Relaxed structures: P212121 ZnO2H2(001) on Pnma Mg2SiO4(010)

2 cells of ZnO2H2(001) on 1 of Mg2SiO4(010), with [100] along [001]; the film is strained by +0.0% and −0.5% in the plane and +0.7% along its normal. The learned potential PET-MAD placed the film on the substrate, for up to three pairs of terminations. DFT then relaxed up to 6 Å on each side of the interface, with the rest of the substrate held and the rest of the film rigid, and the same atoms of each slab alone.

The interface (40 H, 28 Mg, 96 O, 14 Si and 20 Zn atoms), relaxed in r2SCAN+rVV10:
198
Lattice="4.7394 0 0 0 10.1157 0 0 0 56" pbc="T T F"
O 1.062 3.768 7.448
Mg 2.086 5.651 7.594
O 1.823 7.704 7.753
O 1.594 0.414 8.555
O 3.362 4.26 8.71
Si 2.214 9.009 8.709
Mg 2.242 2.263 8.844
Si 0.249 4.173 8.774
O 3.809 9.069 8.835
O 0.855 5.669 9.08
Mg 0.11 7.458 9.17
O 0.948 3.333 10.02
Mg 0.117 0.087 10.087
O 1.416 8.575 10.141
Mg 2.311 5 10.368
O 3.425 1.701 10.456
O 3.618 6.706 10.552
O 1.131 0.96 11.741
Si 2.749 0.947 11.754
Mg 0.035 2.769 11.791
O 3.674 4.487 11.792
O 1.244 5.959 11.823
Si 4.374 5.991 11.809
Mg 2.36 7.91 11.78
O 3.479 9.595 11.771
O 3.432 1.654 13.088
O 3.677 6.712 13.088
Mg 0 0 13.275
Mg 2.37 5.058 13.275
O 1.063 3.404 13.462
O 1.307 8.461 13.462
O 1.316 0.549 14.761
Mg 2.41 2.262 14.761
Si 0.347 4.107 14.761
O 3.471 4.131 14.761
O 1.053 5.607 14.761
Mg 4.699 7.32 14.761
Si 2.022 9.165 14.761
O 3.638 9.189 14.761
O 1.063 3.404 16.059
O 1.307 8.461 16.059
Mg 0 0 16.246
Mg 2.37 5.058 16.246
O 3.432 1.654 16.433
O 3.677 6.712 16.433
O 1.101 0.926 17.731
Si 2.717 0.951 17.731
Mg 0.041 2.796 17.731
O 3.686 4.509 17.731
O 1.268 5.984 17.731
Si 4.392 6.009 17.731
Mg 2.329 7.854 17.731
O 3.423 9.567 17.731
O 3.432 1.654 19.029
O 3.677 6.712 19.029
Mg 0 0 19.216
Mg 2.37 5.058 19.216
O 1.063 3.404 19.403
O 1.307 8.461 19.403
O 1.316 0.549 20.701
Mg 2.41 2.262 20.701
Si 0.347 4.107 20.701
O 3.471 4.131 20.701
O 1.053 5.607 20.701
Mg 4.699 7.32 20.701
Si 2.022 9.165 20.701
O 3.638 9.189 20.701
O 1.063 3.404 22
O 1.307 8.461 22
Mg 0 0 22.186
Mg 2.37 5.058 22.186
O 3.432 1.654 22.373
O 3.677 6.712 22.373
O 1.111 0.945 23.71
Si 2.724 0.954 23.672
Mg 0.062 2.807 23.681
O 3.686 4.511 23.684
O 1.263 6.003 23.702
Si 4.389 6.006 23.659
Mg 2.314 7.89 23.703
O 3.429 9.579 23.688
O 3.667 6.72 24.945
O 3.455 1.676 24.958
Mg 2.397 5.102 25.218
Mg 4.697 0.035 25.271
O 1.092 3.462 25.356
O 1.271 8.561 25.38
Mg 4.693 7.367 26.51
Mg 2.509 2.319 26.573
Si 0.397 4.135 26.685
O 3.523 4.133 26.696
Si 1.997 9.193 26.728
O 3.595 9.168 26.658
O 1.344 0.612 26.778
O 1.088 5.623 26.766
O 1.123 3.337 27.925
O 1.413 8.292 27.945
O 3.567 6.692 28.132
H 2.829 7.347 28.163
O 3.449 1.7 28.321
Mg 2.447 5.033 28.335
Zn 0.59 1.447 28.409
H 2.926 1.298 29.035
H 3.682 9.409 29.101
H 3.671 3.2 29.25
Zn 0.249 7.461 29.27
O 3.52 4.048 29.725
O 3.928 8.96 29.924
O 1.264 5.946 29.953
O 1.357 1.075 30.141
H 1.807 6.407 30.616
H 1.458 1.905 30.673
H 2.4 3.609 30.762
H 2.515 8.611 30.769
Zn 0.21 4.514 30.91
Zn 0.452 9.834 31.146
O 1.7 3.374 31.442
O 1.792 8.397 31.411
O 4.126 4.907 32.654
O 4.183 9.971 32.788
Zn 2.645 3.68 33.123
Zn 2.676 8.742 33.119
H 0.106 4.805 33.32
H 3.563 1.331 33.371
H 3.541 6.399 33.351
H 0.134 9.858 33.491
O 3.222 2.036 33.973
O 3.222 7.093 33.973
O 1.508 4.561 34.443
O 1.508 9.619 34.443
H 4.555 2.264 34.966
H 4.555 7.322 34.966
H 1.146 3.877 35.051
H 1.146 8.935 35.051
Zn 2.031 1.17 35.274
Zn 2.031 6.228 35.274
O 0.537 2.383 35.644
O 0.537 7.441 35.644
O 2.904 1.049 37.017
O 2.904 6.107 37.017
Zn 4.403 2.257 37.383
Zn 4.403 7.315 37.383
H 3.52 4.6 37.6
H 3.52 9.658 37.6
H 2.184 1.171 37.694
H 2.184 6.229 37.694
O 3.885 3.926 38.219
O 3.885 8.983 38.219
O 0.846 1.394 38.691
O 0.846 6.452 38.691
H 2.55 3.684 39.216
H 2.55 8.742 39.216
H 1.205 2.074 39.306
H 1.205 7.132 39.306
Zn 0.33 4.784 39.528
Zn 0.33 9.841 39.528
O 1.829 3.57 39.893
O 1.829 8.628 39.893
O 4.2 4.909 41.269
O 4.2 9.967 41.269
Zn 2.7 3.701 41.637
Zn 2.7 8.759 41.637
H 3.583 1.356 41.857
H 0.184 4.789 41.944
H 3.583 6.414 41.857
H 0.184 9.846 41.944
O 3.222 2.036 42.472
O 3.222 7.093 42.472
O 1.508 4.561 42.941
O 1.508 9.619 42.941
H 4.555 2.264 43.465
H 1.159 3.854 43.539
H 4.555 7.322 43.465
H 1.159 8.912 43.539
Zn 2.029 1.17 43.773
Zn 2.029 6.228 43.773
O 0.534 2.389 44.139
O 0.534 7.447 44.139
O 2.909 1.05 45.51
O 2.909 6.108 45.51
Zn 4.391 2.268 45.882
Zn 4.391 7.325 45.882
H 2.193 1.237 46.168
H 3.549 4.632 46.2
H 2.193 6.295 46.168
H 3.549 9.69 46.2
O 3.978 3.945 46.76
O 3.978 9.002 46.76
O 0.866 1.44 47.183
O 0.866 6.498 47.183
Zn 0.747 4.711 47.693
Zn 0.747 9.768 47.693
H 1.243 2.164 47.82
H 1.243 7.222 47.82
H 2.638 3.505 48.195
H 2.638 8.563 48.195
O 1.729 3.394 48.511
O 1.729 8.452 48.511

The strained slab of P212121 ZnO2H2(001) alone (40 H, 40 O and 20 Zn atoms), relaxed in r2SCAN+rVV10:
100
Lattice="4.7394 0 0 0 10.1157 0 0 0 33.6" pbc="T T F"
O 3.01 0.867 6.735
O 3.011 5.925 6.734
H 2.099 0.977 7.044
H 2.098 6.034 7.042
H 3.481 4.697 7.43
H 3.481 9.755 7.43
Zn 3.979 2.188 7.561
Zn 3.979 7.246 7.561
O 3.847 3.974 8.075
O 3.848 9.031 8.075
O 0.756 1.424 8.486
O 0.756 6.481 8.487
H 1.177 2.112 9.05
H 2.524 3.78 9.091
H 1.175 7.169 9.053
H 2.524 8.837 9.089
Zn 0.328 4.807 9.365
Zn 0.329 9.866 9.365
O 1.809 8.65 9.75
O 1.809 3.593 9.751
O 4.176 4.959 11.1
O 4.176 10.016 11.1
Zn 2.686 3.735 11.489
Zn 2.685 8.793 11.488
H 3.563 1.376 11.719
H 3.562 6.433 11.72
H 0.152 4.838 11.773
H 0.152 9.897 11.773
O 3.221 2.075 12.328
O 3.221 7.133 12.328
O 1.507 4.601 12.798
O 1.507 9.659 12.798
H 4.553 2.304 13.321
H 4.553 7.362 13.321
H 1.145 3.917 13.407
H 1.145 8.974 13.407
Zn 2.03 1.21 13.629
Zn 2.03 6.267 13.629
O 0.535 2.423 13.999
O 0.535 7.481 13.999
O 2.903 1.088 15.372
O 2.903 6.146 15.372
Zn 4.402 2.297 15.738
Zn 4.402 7.355 15.738
H 2.183 1.211 16.049
H 3.518 4.64 15.956
H 2.183 6.269 16.049
H 3.518 9.697 15.956
O 3.884 3.965 16.574
O 3.884 9.023 16.574
O 0.845 1.433 17.046
O 0.845 6.491 17.046
H 2.549 3.724 17.572
H 2.549 8.781 17.572
H 1.204 2.114 17.661
H 1.204 7.172 17.661
Zn 0.329 4.823 17.883
Zn 0.329 9.881 17.883
O 1.827 3.61 18.248
O 1.827 8.668 18.248
O 4.199 4.949 19.624
O 4.199 10.006 19.624
Zn 2.699 3.741 19.992
Zn 2.699 8.799 19.992
H 3.582 1.396 20.212
H 3.582 6.454 20.212
H 0.182 4.828 20.299
H 0.182 9.886 20.299
O 3.221 2.075 20.827
O 3.221 7.133 20.827
O 1.507 4.601 21.297
O 1.507 9.659 21.297
H 4.553 2.304 21.82
H 4.553 7.362 21.82
H 1.158 3.894 21.894
H 1.158 8.952 21.894
Zn 2.028 1.21 22.128
Zn 2.028 6.267 22.128
O 0.532 2.429 22.494
O 0.532 7.487 22.494
O 2.907 1.089 23.865
O 2.907 6.147 23.865
Zn 4.39 2.307 24.237
Zn 4.39 7.365 24.237
H 2.191 1.277 24.524
H 2.191 6.335 24.524
H 3.548 4.672 24.555
H 3.548 9.729 24.555
O 3.976 3.984 25.115
O 3.976 9.042 25.115
O 0.865 1.48 25.538
O 0.865 6.538 25.538
Zn 0.746 4.75 26.048
Zn 0.746 9.808 26.048
H 1.241 2.204 26.176
H 1.241 7.262 26.176
H 2.637 3.545 26.55
H 2.637 8.603 26.55
O 1.727 3.433 26.866
O 1.727 8.491 26.866
